Relaxed surfaces of SnIrIn (F-43m)

Miller indices refer to the conventional cell with roughly a = 6.4 Å. A slab's termination, or an adsorbate's site, needn't be the most stable one. Unless it was free, the lattice is the bulk crystal's, which may come from another functional.

A (111) slab (4 In, 4 Ir and 4 Sn atoms), relaxed in r2SCAN with the first 6 atoms held:
12
Lattice="4.4871 0 0 -2.2436 3.886 0 0 0 27.163" pbc="T T F"
In 2.244 1.295 10.834
Ir 0 0 11.75
Sn 0 2.591 12.666
In 0 0 14.497
Ir 0 2.591 15.413
Sn 2.244 1.295 16.329
In 0 2.591 7.174
Ir 2.244 1.295 8.136
Sn 0 0 8.993
In 0 2.591 18.149
Ir 2.244 1.295 19.037
Sn 0 0 19.95

A (331) slab (10 In, 10 Ir and 10 Sn atoms), relaxed in r2SCAN with the first 12 atoms held:
30
Lattice="4.4871 0 0 2.2436 9.7795 0 0 0 28.1702" pbc="T T F"
In 4.487 4.118 11.537
Ir 2.244 2.574 11.901
Sn 4.487 1.029 12.265
In 2.244 7.721 12.993
Ir 4.487 6.176 13.357
Sn 2.244 4.632 13.721
In 2.244 1.544 14.449
Ir 0 0 14.813
Sn 4.487 8.235 15.177
In 4.487 5.147 15.905
Ir 2.244 3.603 16.269
Sn 4.487 2.059 16.633
In 4.49 3.178 7.18
Ir 2.247 1.619 7.674
Sn 4.49 0.126 7.9
In 2.245 6.66 8.51
Ir 4.491 5.165 9.039
Sn 2.248 3.634 9.392
In 2.245 0.513 10.106
Ir 2.247 8.743 10.408
Sn 4.491 7.213 10.803
In 2.24 8.749 17.36
Ir 4.484 7.217 17.75
Sn 2.244 5.662 18.076
In 2.242 2.548 18.766
Ir 4.486 1.02 19.151
Sn 4.487 9.322 19.569
In 4.486 6.162 20.34
Ir 2.243 4.585 20.486
Sn 4.486 3.087 20.915

A (110) slab (14 In, 14 Ir and 14 Sn atoms), relaxed in r2SCAN with the first 24 atoms held:
42
Lattice="4.4871 0 0 0 12.6915 0 0 0 30.0449" pbc="T T F"
Sn 0 0 11.657
Ir 2.244 1.586 11.657
In 0 3.173 11.657
Sn 0 6.346 11.657
Ir 2.244 7.932 11.657
In 0 9.519 11.657
In 2.244 0 13.901
Sn 2.244 3.173 13.901
Ir 0 4.759 13.901
In 2.244 6.346 13.901
Sn 2.244 9.519 13.901
Ir 0 11.105 13.901
Sn 0 0 16.144
Ir 2.244 1.586 16.144
In 0 3.173 16.144
Sn 0 6.346 16.144
Ir 2.244 7.932 16.144
In 0 9.519 16.144
In 2.244 0 18.388
Sn 2.244 3.173 18.388
Ir 0 4.759 18.388
In 2.244 6.346 18.388
Sn 2.244 9.519 18.388
Ir 0 11.105 18.388
In 0 3.207 7.217
Sn 0 0.056 7.261
Ir 2.244 1.607 7.349
In 2.244 6.352 9.296
Sn 2.244 9.566 9.378
Ir 0 11.114 9.442
Sn 2.244 3.198 9.457
Ir 0 4.76 9.47
In 2.244 12.682 9.462
Ir 2.244 1.605 20.597
In 0 3.169 20.586
Sn 0 6.377 20.583
Ir 2.244 7.943 20.58
Sn 0 0.047 20.662
In 0 9.535 20.762
Ir 0 4.789 22.698
Sn 2.244 3.24 22.78
In 2.244 6.388 22.824
